Relaxed point defects in Ba10CuB5N12 (C2/m)

Each is one defect in a periodic cell, named by the atoms that it adds and removes. Nearby atoms may have rearranged, and its site needn't be the most stable one. Unless it was free, the lattice is the bulk crystal's, which may come from another functional.

One Ba vacancy (B20Ba39Cu4N48, net moment 2 μB), relaxed in r2SCAN+rVV10:
111
Lattice="8.1729 0 -8.2181 -8.2276 0 -8.2177 0 16.2017 0" pbc="T T T"
N -0.152 3.977 -15.179
N -0.211 12.078 -15.105
Ba 1.819 9.953 -14.453
Ba 1.832 2.014 -14.319
Ba -2.026 2.059 -14.291
Ba 1.906 5.822 -14.227
Ba -1.933 5.908 -14.224
Ba -2.289 10.111 -14.138
N 2.724 12.078 -12.497
N 2.799 3.948 -12.409
N -0.003 6.798 -12.354
N 0.011 14.81 -12.395
B -0.037 16.162 -12.351
N -0.079 1.303 -12.3
Cu 4.044 8.045 -12.302
B -0.045 8.14 -12.303
N -0.093 9.492 -12.258
B 4.065 12.115 -12.32
Ba -0.041 12.151 -12.327
N -2.881 4.153 -12.245
N -2.806 12.225 -12.157
N 4.277 0.063 -11.004
N -3.945 8.208 -11.002
N -3.701 0.278 -10.666
N 4.528 8.358 -10.645
Ba 2.207 14.192 -10.516
Ba 1.851 2.192 -10.429
Ba -1.988 2.279 -10.427
Ba 1.944 6.042 -10.363
Ba -6.03 10.204 -10.394
Ba -6.014 14.316 -10.366
Ba -1.914 6.087 -10.335
Ba 2.199 10.019 -10.268
Ba -6.085 2.016 -10.159
Ba -1.901 14.35 -10.201
Ba 6.223 10.2 -10.063
Ba 6.28 14.323 -10.099
Ba 6.155 2.102 -10.036
Ba -1.96 10.136 -9.986
N 0.07 4.124 -9.475
N 0.129 12.224 -9.549
N -6.973 8.177 -8.722
N 1.223 16.117 -8.68
N -4.098 5.362 -8.51
N 1.743 7.987 -8.422
N 4.051 13.489 -8.381
N -6.454 16.117 -8.429
Ba 3.904 0.077 -8.335
N 4.289 5.376 -8.252
Ba -4.292 8.027 -8.313
N -4.007 13.494 -8.269
Cu -8.222 0.032 -8.211
N 3.856 2.725 -8.184
B -4.127 4.05 -8.218
B 4.073 4.05 -8.218
Cu -0.033 8.068 -8.224
N -4.248 10.808 -8.167
B -0.051 12.148 -8.212
B -8.204 12.154 -8.224
B -4.127 12.151 -8.218
B 4.073 12.151 -8.218
B -0.03 16.143 -8.198
Ba -3.963 0.074 -8.123
B -0.071 4.018 -8.142
Ba 4.241 8.024 -8.101
N 4.095 10.813 -8.055
N 6.403 0.114 -8.015
N -1.801 8.185 -8.007
N -4.157 2.739 -7.926
N 6.923 8.185 -7.756
N -1.282 16.126 -7.714
N -0.23 12.065 -6.872
N -0.193 3.935 -6.798
Ba 1.991 5.999 -6.4
Ba 1.923 14.103 -6.373
Ba -6.295 14.167 -6.45
Ba -2.17 6.085 -6.277
Ba 1.865 9.979 -6.337
Ba 5.947 14.284 -6.168
Ba 1.933 1.915 -6.142
Ba -2.241 9.986 -6.069
Ba -2.189 2.002 -5.953
Ba -2.225 14.098 -6.042
N -4.554 7.823 -5.77
N 3.618 15.945 -5.791
N 3.869 8.038 -5.432
N -4.31 16.095 -5.434
N 2.666 4.012 -4.289
N 2.741 12.12 -4.295
B 4.012 4.069 -4.169
N 0.034 6.767 -4.218
B 0.021 8.115 -4.155
Cu 4.102 0.056 -4.134
Ba -0.014 4.05 -4.109
B 4.077 8.115 -4.108
N 0.017 9.465 -4.097
Ba -0.014 12.151 -4.109
B 4.081 12.187 -4.117
N -0.045 14.838 -4.121
B -4.104 16.187 -4.11
B -0.048 16.188 -4.062
N -0.062 1.334 -4
B -4.04 4.032 -4.049
N -2.693 4.089 -3.928
N -2.768 12.182 -3.923
Ba 2.161 6.098 -2.265
Ba -1.961 6.185 -2.076
N 0.165 4.166 -1.42
N 0.203 12.237 -1.346
B 0.044 4.082 -0.076
B 0.003 8.16 -0.02
